Relaxed structures from a DFT study of these cases:
- an N vacancy with added F near the interface of pseudomorphic Al0.25Ga0.75N on GaN(0001)
- an N vacancy near the interface of pseudomorphic Al0.25Ga0.75N on GaN(0001)

They can include metastable forms and reference structures, such as a clean host or a free molecule. Learned potentials proposed many of the starting structures, and made any amorphous part.

A periodic cell (Al20FGa140N160, charge +2, net moment 1 μB), relaxed in r2SCAN:
321
Lattice="12.7344 0 0 0 11.0283 0 0 0 25.7721" pbc="T T T"
N 6.355 7.364 0.647
N 3.186 1.837 0.659
N 6.362 1.849 0.702
N 9.553 1.847 0.673
N 12.733 1.835 0.709
N 1.597 4.58 0.704
N 4.78 4.595 0.703
N 7.964 4.596 0.712
N 11.152 4.598 0.718
N 0.009 7.349 0.689
N 3.196 7.363 0.688
N 9.511 7.378 0.682
N 1.595 10.108 0.709
N 4.769 10.114 0.703
N 7.946 10.125 0.699
N 11.136 10.108 0.717
Ga 11.105 6.455 1.216
Ga 1.603 0.925 1.312
Ga 4.774 0.925 1.319
Ga 7.954 0.936 1.315
Ga 11.135 0.926 1.327
Ga 0.007 3.667 1.327
Ga 3.197 3.663 1.319
Ga 6.369 3.679 1.335
Ga 9.556 3.679 1.335
Ga 1.629 6.417 1.266
Ga 4.785 6.435 1.306
Ga 7.925 6.439 1.306
Ga 0.001 9.201 1.295
Ga 3.19 9.193 1.326
Ga 6.359 9.192 1.316
Ga 9.526 9.211 1.321
N 10.764 6.653 3.159
N 1.616 0.908 3.279
N 4.778 0.922 3.284
N 11.145 0.907 3.299
N 7.943 0.955 3.278
N 0.051 3.617 3.29
N 3.201 3.663 3.286
N 6.376 3.681 3.295
N 9.579 3.69 3.309
N 1.727 6.392 3.251
N 4.78 6.418 3.269
N 7.843 6.424 3.266
N 0.015 9.194 3.305
N 3.189 9.184 3.295
N 6.352 9.197 3.284
N 9.492 9.273 3.284
Ga 0.29 7.415 3.78
Ga 0.027 1.78 3.928
Ga 3.2 1.836 3.92
Ga 9.537 1.822 3.927
Ga 6.356 1.854 3.926
Ga 1.619 4.564 3.917
Ga 4.787 4.591 3.919
Ga 7.959 4.602 3.933
Ga 3.262 7.357 3.917
Ga 6.309 7.364 3.925
Ga 9.257 7.495 3.937
Ga 1.63 10.131 3.921
Ga 4.776 10.124 3.924
Ga 11.117 10.097 3.923
Ga 7.906 10.17 3.927
Ga 11.218 4.351 4.063
N 11.591 6.307 4.209
N 0.009 1.802 5.889
N 3.191 1.836 5.878
N 6.357 1.834 5.884
N 9.522 1.79 5.882
N 1.573 4.585 5.881
N 4.767 4.596 5.881
N 7.949 4.584 5.89
N 3.207 7.354 5.879
N 6.342 7.357 5.88
N 9.435 7.378 5.86
N 1.617 10.119 5.881
N 4.769 10.107 5.882
N 7.938 10.105 5.882
N 11.133 10.081 5.881
N 11.108 4.41 5.984
F 0.284 7.505 6.003
Ga 10.934 6.291 6.331
Ga 1.621 0.938 6.542
Ga 4.779 0.912 6.534
Ga 7.929 0.898 6.54
Ga 11.121 0.929 6.532
Ga 3.206 3.648 6.532
Ga 6.353 3.663 6.532
Ga 4.803 6.421 6.544
Ga 7.892 6.413 6.548
Ga 3.201 9.191 6.548
Ga 6.355 9.188 6.534
Ga 9.518 9.195 6.547
Ga 0.019 3.618 6.589
Ga 9.475 3.592 6.58
Ga 1.831 6.303 6.632
Ga 0.017 9.446 6.625
N 11.148 6.43 8.32
N 1.593 0.908 8.485
N 4.771 0.912 8.48
N 7.951 0.908 8.485
N 11.138 0.909 8.477
N 0.012 3.656 8.512
N 3.181 3.669 8.477
N 6.357 3.668 8.482
N 9.528 3.656 8.507
N 1.605 6.418 8.498
N 4.771 6.425 8.486
N 7.948 6.42 8.482
N 0.002 9.197 8.493
N 3.183 9.181 8.489
N 6.361 9.181 8.48
N 9.545 9.187 8.481
Ga 3.187 1.83 9.136
Ga 6.362 1.83 9.134
Ga 9.54 1.82 9.145
Ga 12.731 1.815 9.148
Ga 4.773 4.586 9.137
Ga 7.943 4.585 9.143
Ga 11.135 4.595 9.086
Ga 6.365 7.349 9.138
Ga 9.557 7.336 9.087
Ga 12.713 7.333 9.077
Ga 4.78 10.108 9.136
Ga 7.946 10.102 9.136
Ga 11.121 10.11 9.149
Ga 1.598 4.566 9.163
Ga 3.202 7.356 9.161
Ga 1.611 10.11 9.159
N 11.137 4.599 11.041
N 9.557 7.337 11.04
N 12.727 7.341 11.024
N 3.18 1.833 11.075
N 6.364 1.829 11.079
N 9.55 1.827 11.08
N 12.73 1.824 11.084
N 1.594 4.589 11.089
N 4.769 4.59 11.079
N 7.954 4.59 11.081
N 3.183 7.345 11.089
N 6.364 7.346 11.075
N 1.589 10.104 11.088
N 4.775 10.105 11.079
N 7.954 10.102 11.077
N 11.141 10.103 11.079
Ga 1.591 0.916 11.736
Ga 4.772 0.914 11.729
Ga 7.956 0.912 11.729
Ga 11.137 0.911 11.736
Ga 3.185 3.666 11.736
Ga 6.363 3.668 11.719
Ga 9.551 3.672 11.714
Ga 12.723 3.672 11.707
Ga 1.581 6.431 11.72
Ga 4.778 6.425 11.734
Ga 7.96 6.429 11.716
Ga 11.142 6.427 11.711
Ga 3.186 9.187 11.727
Ga 6.364 9.183 11.729
Ga 9.546 9.175 11.706
Ga 12.73 9.174 11.717
N 12.728 3.672 13.645
N 9.548 9.181 13.644
N 1.62 0.932 13.681
N 4.741 0.932 13.678
N 7.987 0.931 13.677
N 11.109 0.929 13.68
N 3.18 3.635 13.681
N 9.551 3.637 13.666
N 6.364 3.671 13.655
N 1.554 6.448 13.668
N 4.804 6.446 13.68
N 7.929 6.448 13.668
N 11.172 6.447 13.661
N 12.731 9.145 13.666
N 3.181 9.186 13.659
N 6.364 9.15 13.677
Al 3.181 1.833 14.29
Ga 6.365 1.833 14.3
Al 9.548 1.835 14.283
Ga 12.731 1.835 14.3
Ga 1.585 4.591 14.295
Ga 4.774 4.59 14.303
Ga 7.959 4.591 14.293
Ga 11.139 4.592 14.295
Ga 3.179 7.347 14.299
Al 6.367 7.347 14.284
Ga 9.55 7.346 14.295
Al 12.73 7.346 14.284
Ga 1.587 10.103 14.299
Ga 4.774 10.105 14.303
Ga 7.959 10.103 14.297
Ga 11.139 10.1 14.295
N 3.181 1.834 16.177
N 9.549 1.836 16.172
N 6.365 1.87 16.249
N 12.731 1.872 16.249
N 1.557 4.575 16.246
N 7.927 4.574 16.244
N 11.171 4.576 16.245
N 6.366 7.348 16.173
N 12.731 7.348 16.172
N 3.179 7.384 16.248
N 9.55 7.384 16.245
N 1.618 10.087 16.248
N 7.989 10.088 16.247
N 11.109 10.087 16.246
N 4.803 4.574 16.251
N 4.742 10.088 16.251
Al 6.366 3.673 16.848
Al 12.731 3.674 16.85
Al 3.18 9.187 16.849
Al 9.549 9.186 16.849
Ga 1.594 0.919 16.854
Ga 4.767 0.92 16.855
Ga 7.964 0.92 16.852
Ga 11.133 0.919 16.852
Ga 3.179 3.666 16.854
Ga 9.549 3.667 16.852
Ga 1.581 6.433 16.854
Ga 4.779 6.434 16.853
Ga 7.952 6.433 16.852
Ga 11.146 6.434 16.855
Ga 6.366 9.18 16.852
Ga 12.73 9.179 16.855
N 6.366 3.675 18.738
N 12.731 3.675 18.741
N 3.179 9.189 18.739
N 9.549 9.188 18.74
N 1.621 0.936 18.809
N 4.74 0.937 18.809
N 7.99 0.937 18.807
N 11.107 0.936 18.808
N 3.18 3.637 18.809
N 9.55 3.637 18.808
N 1.555 6.45 18.81
N 4.805 6.451 18.808
N 7.925 6.45 18.808
N 11.173 6.451 18.811
N 12.731 9.149 18.81
N 6.365 9.151 18.806
Al 3.181 1.837 19.407
Ga 6.366 1.843 19.407
Al 9.549 1.837 19.407
Ga 12.731 1.843 19.409
Ga 1.583 4.59 19.41
Ga 4.779 4.59 19.406
Ga 7.952 4.59 19.407
Ga 11.145 4.591 19.411
Ga 3.18 7.357 19.408
Al 6.365 7.351 19.404
Ga 9.548 7.357 19.41
Al 12.731 7.351 19.411
Ga 1.594 10.104 19.409
Ga 4.767 10.105 19.406
Ga 7.962 10.106 19.406
Ga 11.135 10.105 19.409
N 3.181 1.837 21.298
N 9.55 1.839 21.299
N 6.364 7.353 21.295
N 12.731 7.352 21.305
N 6.365 1.877 21.367
N 12.731 1.876 21.371
N 1.557 4.576 21.372
N 4.807 4.575 21.365
N 7.925 4.575 21.367
N 11.173 4.578 21.374
N 3.18 7.39 21.369
N 9.548 7.391 21.373
N 1.62 10.09 21.371
N 4.739 10.091 21.365
N 7.989 10.093 21.366
N 11.109 10.091 21.371
Ga 1.596 0.923 21.963
Ga 4.768 0.923 21.96
Ga 7.963 0.925 21.963
Ga 11.133 0.924 21.965
Ga 3.184 3.668 21.96
Al 6.366 3.676 21.964
Ga 9.548 3.669 21.964
Al 12.732 3.675 21.966
Ga 1.583 6.436 21.964
Ga 4.78 6.435 21.956
Ga 7.947 6.435 21.957
Ga 11.145 6.438 21.968
Al 3.182 9.192 21.961
Ga 6.364 9.185 21.957
Al 9.546 9.195 21.962
Ga 12.731 9.184 21.966
N 1.625 0.94 23.928
N 4.74 0.941 23.923
N 7.993 0.947 23.927
N 11.104 0.94 23.931
N 3.185 3.635 23.924
N 9.55 3.638 23.93
N 6.368 3.68 23.861
N 12.732 3.674 23.866
N 1.555 6.452 23.934
N 4.808 6.452 23.918
N 7.914 6.451 23.919
N 11.171 6.458 23.943
N 3.182 9.195 23.859
N 6.363 9.155 23.919
N 9.545 9.202 23.859
N 12.731 9.151 23.937
Al 3.185 1.838 24.524
Ga 6.364 1.847 24.514
Al 9.549 1.842 24.534
Ga 12.732 1.838 24.517
Ga 1.592 4.585 24.508
Ga 4.78 4.594 24.512
Ga 7.954 4.594 24.518
Ga 11.145 4.589 24.511
Al 0.002 7.354 24.525
Ga 3.19 7.362 24.499
Al 6.36 7.358 24.516
Ga 9.527 7.369 24.495
Ga 1.597 10.11 24.512
Ga 4.771 10.112 24.512
Ga 7.952 10.117 24.51
Ga 11.133 10.111 24.515

A periodic cell (Al20FGa140N160, net moment 1 μB), relaxed in r2SCAN:
321
Lattice="12.7344 0 0 0 11.0283 0 0 0 25.7721" pbc="T T T"
N 3.182 1.812 0.623
N 6.36 1.843 0.706
N 9.546 1.841 0.66
N 12.725 1.816 0.667
N 1.585 4.592 0.699
N 4.808 4.615 0.655
N 7.952 4.599 0.701
N 11.102 4.615 0.655
N 3.184 7.362 0.699
N 6.365 7.359 0.659
N 9.542 7.361 0.705
N 12.722 7.36 0.654
N 1.588 10.111 0.707
N 4.77 10.109 0.709
N 7.955 10.113 0.709
N 11.133 10.109 0.709
Ga 3.237 3.651 1.214
Ga 12.669 3.657 1.227
Ga 1.591 0.928 1.333
Ga 4.764 0.922 1.339
Ga 7.958 0.926 1.336
Ga 11.132 0.922 1.339
Ga 6.368 3.679 1.34
Ga 9.538 3.673 1.328
Ga 4.781 6.44 1.324
Ga 7.948 6.439 1.332
Ga 11.135 6.44 1.325
Ga 1.581 6.46 1.287
Ga 3.179 9.198 1.348
Ga 6.363 9.188 1.337
Ga 9.543 9.194 1.349
Ga 12.727 9.193 1.336
N 3.279 3.67 3.13
N 12.628 3.674 3.14
N 1.587 0.935 3.289
N 4.762 0.923 3.294
N 7.955 0.922 3.292
N 11.14 0.924 3.294
N 6.37 3.678 3.293
N 9.535 3.676 3.286
N 1.584 6.425 3.285
N 4.774 6.443 3.284
N 7.951 6.437 3.289
N 11.135 6.443 3.284
N 3.174 9.188 3.301
N 6.361 9.191 3.293
N 9.545 9.194 3.3
N 12.733 9.186 3.293
Ga 1.588 4.527 3.471
Ga 6.358 1.837 3.93
Ga 9.548 1.839 3.933
Ga 0 1.877 3.947
Ga 4.776 4.6 3.906
Ga 7.954 4.597 3.928
Ga 11.128 4.601 3.907
Ga 3.184 7.35 3.932
Ga 6.364 7.356 3.933
Ga 9.543 7.356 3.93
Ga 12.723 7.351 3.936
Ga 1.585 10.126 3.93
Ga 4.769 10.116 3.932
Ga 7.952 10.113 3.932
Ga 11.139 10.117 3.932
Ga 3.172 1.878 3.95
F 1.592 3.282 4.864
N 3.23 1.808 5.933
N 6.369 1.836 5.888
N 9.537 1.836 5.89
N 12.677 1.809 5.93
N 4.749 4.587 5.875
N 7.953 4.592 5.885
N 11.154 4.588 5.875
N 6.359 7.34 5.889
N 9.547 7.34 5.888
N 3.187 7.377 5.888
N 12.719 7.377 5.889
N 1.585 10.118 5.891
N 4.786 10.102 5.888
N 7.953 10.103 5.89
N 11.121 10.103 5.888
Ga 1.586 0.931 6.532
Ga 4.797 0.9 6.547
Ga 7.953 0.916 6.527
Ga 11.11 0.901 6.547
Ga 6.358 3.673 6.521
Ga 9.546 3.673 6.521
N 1.584 4.694 6.483
Ga 4.762 6.425 6.529
Ga 7.953 6.425 6.525
Ga 11.142 6.425 6.529
Ga 3.188 9.216 6.529
Ga 6.366 9.178 6.527
Ga 9.54 9.178 6.527
Ga 12.717 9.216 6.529
Ga 3.213 3.64 6.61
Ga 12.69 3.641 6.611
Ga 1.586 6.572 6.591
N 1.585 0.917 8.496
N 4.783 0.905 8.502
N 7.953 0.914 8.484
N 11.123 0.906 8.502
N 6.362 3.673 8.482
N 9.543 3.673 8.48
N 4.767 6.426 8.486
N 7.953 6.426 8.481
N 11.137 6.426 8.486
N 1.586 6.473 8.549
N 3.183 9.193 8.489
N 6.364 9.181 8.483
N 9.541 9.181 8.485
N 12.723 9.194 8.486
N 3.209 3.652 8.563
N 12.696 3.652 8.566
Ga 3.186 1.813 9.148
Ga 6.365 1.834 9.127
Ga 9.54 1.836 9.125
Ga 1.587 4.591 9.119
Ga 7.954 4.59 9.119
Ga 6.364 7.345 9.118
Ga 9.542 7.344 9.121
Ga 3.195 7.362 9.148
Ga 12.71 7.364 9.145
Ga 1.585 10.107 9.126
Ga 4.779 10.102 9.131
Ga 7.952 10.105 9.121
Ga 11.129 10.103 9.131
Ga 12.72 1.812 9.151
Ga 4.783 4.594 9.15
Ga 11.119 4.594 9.15
N 3.179 1.825 11.097
N 6.363 1.834 11.083
N 9.543 1.837 11.078
N 12.727 1.822 11.102
N 1.588 4.595 11.085
N 4.775 4.597 11.099
N 7.955 4.592 11.076
N 11.126 4.597 11.1
N 3.185 7.35 11.096
N 6.363 7.348 11.072
N 9.543 7.345 11.077
N 12.721 7.352 11.091
N 1.583 10.103 11.083
N 4.774 10.104 11.085
N 7.951 10.107 11.077
N 11.136 10.105 11.085
Ga 1.587 0.91 11.731
Ga 4.773 0.914 11.725
Ga 7.954 0.916 11.718
Ga 11.13 0.914 11.725
Ga 3.177 3.67 11.717
Ga 6.365 3.672 11.714
Ga 9.54 3.67 11.726
Ga 12.728 3.672 11.706
Ga 1.584 6.431 11.718
Ga 4.776 6.433 11.729
Ga 7.951 6.429 11.716
Ga 11.132 6.433 11.73
Ga 3.179 9.19 11.715
Ga 6.364 9.183 11.718
Ga 9.542 9.185 11.707
Ga 12.727 9.188 11.726
N 1.617 0.932 13.687
N 4.741 0.933 13.682
N 7.984 0.933 13.677
N 11.102 0.933 13.682
N 3.178 3.637 13.679
N 9.542 3.637 13.682
N 6.363 3.673 13.659
N 12.727 3.673 13.655
N 1.554 6.449 13.678
N 4.802 6.45 13.684
N 7.922 6.448 13.676
N 11.165 6.45 13.685
N 3.177 9.189 13.659
N 6.362 9.15 13.677
N 9.543 9.186 13.653
N 12.728 9.153 13.682
Al 3.179 1.836 14.28
Ga 6.363 1.835 14.294
Al 9.543 1.835 14.282
Ga 12.727 1.836 14.293
Ga 1.585 4.592 14.29
Ga 4.769 4.591 14.293
Ga 7.953 4.593 14.295
Ga 11.137 4.591 14.293
Al 6.363 7.35 14.282
Ga 3.177 7.35 14.293
Ga 9.543 7.35 14.294
Al 12.729 7.35 14.281
Ga 1.586 10.106 14.298
Ga 4.771 10.106 14.294
Ga 7.953 10.106 14.291
Ga 11.134 10.106 14.294
N 3.178 1.836 16.173
N 9.544 1.836 16.173
N 6.362 1.872 16.248
N 12.728 1.872 16.248
N 1.555 4.575 16.247
N 4.801 4.576 16.247
N 7.922 4.576 16.249
N 11.167 4.576 16.248
N 3.178 7.386 16.248
N 6.362 7.351 16.173
N 9.544 7.387 16.248
N 12.729 7.35 16.173
N 4.739 10.089 16.248
N 7.984 10.089 16.246
N 11.105 10.089 16.248
N 1.617 10.089 16.251
Ga 1.592 0.922 16.849
Ga 4.764 0.92 16.849
Ga 7.959 0.92 16.849
Ga 11.13 0.92 16.848
Ga 3.177 3.668 16.848
Al 6.361 3.675 16.845
Ga 9.545 3.667 16.848
Al 12.728 3.675 16.844
Ga 1.58 6.435 16.849
Ga 4.776 6.435 16.849
Ga 7.947 6.436 16.849
Ga 11.142 6.435 16.849
Al 3.178 9.188 16.845
Ga 6.362 9.182 16.849
Al 9.544 9.189 16.845
Ga 12.727 9.181 16.849
N 6.361 3.675 18.734
N 12.728 3.676 18.735
N 3.178 9.189 18.734
N 9.544 9.19 18.734
N 1.619 0.938 18.804
N 4.737 0.937 18.803
N 7.986 0.936 18.802
N 11.103 0.937 18.803
N 3.178 3.638 18.804
N 9.545 3.637 18.803
N 1.553 6.452 18.804
N 4.803 6.452 18.804
N 7.92 6.452 18.803
N 11.169 6.452 18.804
N 6.362 9.152 18.804
N 12.727 9.151 18.803
Al 3.179 1.837 19.403
Ga 6.362 1.843 19.403
Al 9.544 1.837 19.402
Ga 12.727 1.844 19.404
Ga 1.58 4.592 19.405
Ga 4.776 4.592 19.405
Ga 7.947 4.593 19.403
Ga 11.142 4.592 19.405
Ga 3.177 7.359 19.405
Al 6.362 7.353 19.404
Ga 9.544 7.36 19.406
Al 12.729 7.352 19.404
Ga 1.591 10.104 19.404
Ga 4.764 10.104 19.406
Ga 7.959 10.106 19.408
Ga 11.13 10.104 19.406
N 3.18 1.838 21.29
N 9.543 1.837 21.288
N 6.364 7.355 21.291
N 12.729 7.355 21.291
N 6.364 1.875 21.358
N 12.727 1.876 21.36
N 1.553 4.577 21.363
N 4.804 4.578 21.362
N 7.92 4.579 21.357
N 11.168 4.578 21.362
N 3.177 7.392 21.361
N 9.543 7.393 21.361
N 1.619 10.088 21.358
N 4.737 10.089 21.361
N 7.986 10.091 21.364
N 11.103 10.089 21.361
Ga 1.593 0.92 21.953
Ga 4.768 0.921 21.959
Ga 7.959 0.923 21.967
Ga 11.126 0.921 21.96
Ga 3.179 3.669 21.959
Al 6.365 3.674 21.958
Ga 9.54 3.667 21.957
Al 12.727 3.676 21.961
Ga 1.579 6.44 21.962
Ga 4.778 6.442 21.957
Ga 7.947 6.438 21.965
Ga 11.141 6.442 21.957
Al 3.178 9.192 21.966
Ga 6.362 9.184 21.968
Al 9.544 9.192 21.968
Ga 12.728 9.185 21.965
N 6.37 3.672 23.845
N 1.621 0.933 23.903
N 4.742 0.936 23.912
N 7.987 0.94 23.923
N 11.095 0.936 23.912
N 3.182 3.636 23.918
N 9.537 3.632 23.908
N 12.725 3.676 23.854
N 1.551 6.459 23.921
N 4.808 6.465 23.909
N 7.918 6.455 23.921
N 11.169 6.465 23.91
N 3.179 9.195 23.858
N 6.363 9.153 23.923
N 9.543 9.193 23.86
N 12.728 9.155 23.921
Al 3.18 1.825 24.507
Ga 6.362 1.843 24.524
Al 9.544 1.839 24.532
Ga 12.727 1.828 24.497
Ga 1.582 4.596 24.506
Ga 4.791 4.604 24.489
Ga 7.949 4.594 24.521
Ga 11.123 4.604 24.489
Ga 3.183 7.363 24.516
Al 6.364 7.357 24.533
Ga 9.542 7.361 24.525
Al 12.724 7.359 24.525
Ga 1.59 10.108 24.526
Ga 4.768 10.109 24.527
Ga 7.957 10.111 24.529
Ga 11.13 10.109 24.527

A periodic cell (Al20FGa140N160, net moment 1 μB), relaxed in r2SCAN:
321
Lattice="12.7344 0 0 0 11.0283 0 0 0 25.7721" pbc="T T T"
N 12.71 7.366 0.622
N 3.18 1.828 0.653
N 6.365 1.84 0.709
N 9.547 1.837 0.661
N 12.727 1.794 0.656
N 1.582 4.594 0.699
N 4.78 4.596 0.699
N 7.952 4.592 0.708
N 11.116 4.601 0.667
N 9.55 7.349 0.707
N 3.217 7.376 0.655
N 6.371 7.351 0.661
N 1.591 10.099 0.701
N 4.777 10.112 0.706
N 7.96 10.107 0.71
N 11.134 10.1 0.704
Ga 12.681 3.631 1.227
Ga 1.596 6.497 1.213
Ga 1.59 0.912 1.324
Ga 4.772 0.92 1.335
Ga 7.962 0.92 1.336
Ga 11.128 0.909 1.33
Ga 3.198 3.658 1.286
Ga 6.368 3.675 1.348
Ga 9.545 3.67 1.339
Ga 4.783 6.44 1.324
Ga 7.955 6.433 1.337
Ga 11.149 6.431 1.333
Ga 3.188 9.195 1.339
Ga 6.368 9.183 1.334
Ga 9.548 9.183 1.349
Ga 12.727 9.181 1.337
N 12.676 3.588 3.141
N 1.635 6.525 3.129
N 1.592 0.912 3.283
N 4.766 0.929 3.292
N 7.955 0.918 3.293
N 11.129 0.904 3.287
N 3.168 3.68 3.283
N 6.356 3.677 3.3
N 9.55 3.673 3.294
N 4.782 6.434 3.284
N 7.958 6.431 3.293
N 11.154 6.424 3.289
N 3.189 9.2 3.293
N 6.365 9.188 3.29
N 9.548 9.181 3.3
N 12.732 9.18 3.294
Ga 1.527 4.631 3.469
Ga 3.169 1.835 3.934
Ga 6.364 1.837 3.933
Ga 9.547 1.838 3.934
Ga 12.726 1.824 3.907
Ga 4.768 4.604 3.931
Ga 7.961 4.592 3.932
Ga 11.173 4.579 3.946
Ga 0.027 7.326 3.949
Ga 9.561 7.339 3.929
Ga 3.188 7.357 3.906
Ga 6.371 7.351 3.933
Ga 1.585 10.102 3.93
Ga 4.776 10.113 3.928
Ga 7.959 10.105 3.93
Ga 11.142 10.098 3.933
F 0.454 5.258 4.862
N 3.196 1.819 5.888
N 6.363 1.831 5.891
N 9.535 1.835 5.891
N 12.732 1.86 5.876
N 4.788 4.591 5.886
N 7.946 4.595 5.888
N 11.088 4.567 5.929
N 3.159 7.338 5.875
N 6.356 7.343 5.889
N 9.547 7.35 5.888
N 12.727 7.415 5.932
N 1.587 10.126 5.89
N 4.772 10.094 5.884
N 7.951 10.101 5.887
N 11.13 10.127 5.89
Ga 1.584 0.933 6.53
Ga 4.782 0.894 6.528
Ga 7.954 0.908 6.527
Ga 11.133 0.931 6.524
Ga 6.376 3.672 6.529
Ga 9.517 3.668 6.547
N 1.669 4.546 6.484
Ga 4.758 6.43 6.528
Ga 7.955 6.431 6.525
Ga 11.143 6.431 6.531
Ga 3.171 9.187 6.521
Ga 6.363 9.18 6.525
Ga 9.548 9.188 6.525
Ga 12.72 9.227 6.547
Ga 3.294 3.607 6.592
Ga 12.678 3.663 6.611
Ga 1.571 6.483 6.609
N 1.582 0.925 8.488
N 4.77 0.913 8.484
N 7.949 0.916 8.483
N 11.131 0.923 8.483
N 3.21 3.656 8.549
N 6.36 3.676 8.488
N 9.527 3.673 8.502
N 4.762 6.434 8.486
N 7.95 6.432 8.483
N 11.134 6.434 8.494
N 3.177 9.194 8.483
N 6.36 9.187 8.48
N 9.542 9.19 8.485
N 12.721 9.209 8.502
N 12.691 3.661 8.567
N 1.58 6.473 8.563
Ga 3.179 1.817 9.146
Ga 6.36 1.835 9.123
Ga 9.539 1.837 9.126
Ga 1.582 4.598 9.12
Ga 4.784 4.604 9.149
Ga 7.947 4.597 9.13
Ga 6.36 7.351 9.117
Ga 9.541 7.352 9.121
Ga 12.71 7.372 9.147
Ga 1.584 10.114 9.127
Ga 4.772 10.106 9.121
Ga 7.949 10.108 9.12
Ga 11.128 10.118 9.127
Ga 12.719 1.824 9.152
Ga 11.111 4.601 9.151
Ga 3.184 7.365 9.15
N 3.176 1.83 11.092
N 6.359 1.836 11.079
N 9.541 1.838 11.078
N 12.725 1.827 11.102
N 1.587 4.596 11.085
N 4.771 4.601 11.097
N 7.95 4.598 11.085
N 11.123 4.601 11.102
N 3.183 7.355 11.099
N 6.359 7.352 11.072
N 9.539 7.351 11.079
N 12.717 7.359 11.096
N 1.584 10.111 11.084
N 4.771 10.11 11.078
N 7.947 10.111 11.076
N 11.132 10.114 11.084
Ga 1.585 0.916 11.732
Ga 4.77 0.917 11.723
Ga 7.951 0.919 11.717
Ga 11.128 0.919 11.728
Ga 3.175 3.675 11.719
Ga 6.361 3.674 11.714
Ga 9.537 3.673 11.725
Ga 12.725 3.677 11.707
Ga 1.581 6.435 11.717
Ga 4.773 6.438 11.73
Ga 7.948 6.436 11.719
Ga 11.129 6.438 11.73
Ga 3.177 9.195 11.715
Ga 6.359 9.188 11.716
Ga 9.54 9.19 11.706
Ga 12.724 9.195 11.724
N 1.615 0.936 13.687
N 4.739 0.935 13.68
N 7.981 0.936 13.676
N 11.101 0.937 13.684
N 3.176 3.64 13.679
N 9.54 3.639 13.682
N 6.36 3.674 13.658
N 12.726 3.676 13.655
N 1.553 6.452 13.678
N 4.8 6.452 13.685
N 7.919 6.451 13.677
N 11.163 6.453 13.685
N 3.176 9.193 13.659
N 6.359 9.154 13.675
N 9.542 9.19 13.653
N 12.726 9.158 13.682
Al 3.178 1.838 14.281
Ga 6.361 1.837 14.294
Al 9.541 1.837 14.282
Ga 12.725 1.84 14.293
Ga 1.583 4.595 14.291
Ga 4.768 4.594 14.293
Ga 7.95 4.596 14.294
Ga 11.134 4.594 14.292
Ga 3.175 7.353 14.293
Al 6.361 7.353 14.282
Ga 9.541 7.353 14.294
Al 12.727 7.353 14.279
Ga 1.584 10.109 14.298
Ga 4.769 10.108 14.294
Ga 7.951 10.109 14.29
Ga 11.133 10.109 14.294
N 3.178 1.838 16.173
N 9.542 1.837 16.174
N 6.361 1.873 16.248
N 12.727 1.873 16.248
N 1.554 4.577 16.247
N 4.8 4.577 16.248
N 7.92 4.577 16.248
N 11.166 4.577 16.248
N 3.177 7.388 16.248
N 6.361 7.353 16.173
N 9.543 7.388 16.248
N 12.728 7.352 16.172
N 4.739 10.091 16.248
N 7.983 10.091 16.245
N 11.104 10.091 16.248
N 1.616 10.091 16.251
Ga 1.591 0.923 16.848
Ga 4.763 0.922 16.849
Ga 7.957 0.921 16.85
Ga 11.129 0.922 16.848
Ga 3.177 3.669 16.848
Al 6.36 3.675 16.845
Ga 9.543 3.669 16.849
Al 12.727 3.676 16.844
Ga 1.579 6.436 16.848
Ga 4.775 6.436 16.849
Ga 7.946 6.436 16.849
Ga 11.142 6.436 16.847
Al 3.178 9.189 16.845
Ga 6.361 9.183 16.85
Al 9.543 9.19 16.845
Ga 12.727 9.182 16.848
N 6.361 3.674 18.735
N 12.728 3.675 18.735
N 3.179 9.189 18.734
N 9.543 9.19 18.733
N 1.619 0.939 18.803
N 4.737 0.937 18.804
N 7.985 0.936 18.804
N 11.103 0.937 18.803
N 3.178 3.637 18.804
N 9.543 3.637 18.803
N 1.554 6.451 18.803
N 4.804 6.451 18.804
N 7.92 6.451 18.803
N 11.169 6.452 18.803
N 6.362 9.152 18.804
N 12.727 9.151 18.802
Al 3.179 1.837 19.404
Ga 6.362 1.843 19.408
Al 9.543 1.837 19.403
Ga 12.728 1.843 19.405
Ga 1.581 4.591 19.405
Ga 4.776 4.59 19.405
Ga 7.947 4.591 19.406
Ga 11.141 4.59 19.404
Ga 3.179 7.358 19.405
Al 6.363 7.352 19.405
Ga 9.543 7.359 19.404
Al 12.729 7.351 19.402
Ga 1.592 10.105 19.4
Ga 4.766 10.106 19.405
Ga 7.959 10.105 19.409
Ga 11.129 10.104 19.403
N 3.182 1.837 21.291
N 9.542 1.836 21.289
N 6.366 7.353 21.291
N 12.73 7.352 21.289
N 6.364 1.875 21.364
N 12.728 1.873 21.361
N 1.554 4.574 21.363
N 4.805 4.573 21.361
N 7.919 4.576 21.361
N 11.168 4.574 21.36
N 3.181 7.39 21.362
N 9.543 7.39 21.359
N 1.621 10.088 21.354
N 4.741 10.091 21.36
N 7.987 10.089 21.365
N 11.102 10.087 21.357
Ga 1.597 0.918 21.956
Ga 4.767 0.922 21.965
Ga 7.96 0.921 21.969
Ga 11.125 0.918 21.957
Ga 3.18 3.666 21.962
Al 6.364 3.674 21.967
Ga 9.541 3.665 21.96
Al 12.728 3.674 21.961
Ga 1.581 6.437 21.959
Ga 4.783 6.435 21.957
Ga 7.949 6.435 21.967
Ga 11.141 6.438 21.953
Al 3.181 9.194 21.957
Ga 6.364 9.182 21.968
Al 9.545 9.188 21.967
Ga 12.729 9.186 21.956
N 3.184 9.2 23.846
N 1.629 0.932 23.908
N 4.74 0.938 23.921
N 7.988 0.936 23.925
N 11.093 0.931 23.909
N 3.182 3.633 23.92
N 9.539 3.63 23.912
N 6.365 3.673 23.859
N 12.727 3.671 23.854
N 4.818 6.449 23.909
N 7.923 6.45 23.923
N 1.555 6.456 23.917
N 11.168 6.455 23.903
N 6.365 9.148 23.924
N 9.545 9.187 23.859
N 12.729 9.156 23.909
Al 3.181 1.831 24.524
Ga 6.365 1.841 24.528
Al 9.545 1.836 24.533
Ga 12.728 1.82 24.489
Ga 1.584 4.59 24.505
Ga 4.781 4.594 24.515
Ga 7.951 4.59 24.527
Ga 11.128 4.598 24.497
Ga 3.198 7.366 24.489
Al 6.369 7.351 24.534
Ga 9.547 7.355 24.527
Al 12.719 7.359 24.506
Ga 1.592 10.102 24.52
Ga 4.771 10.108 24.525
Ga 7.96 10.105 24.529
Ga 11.132 10.103 24.524
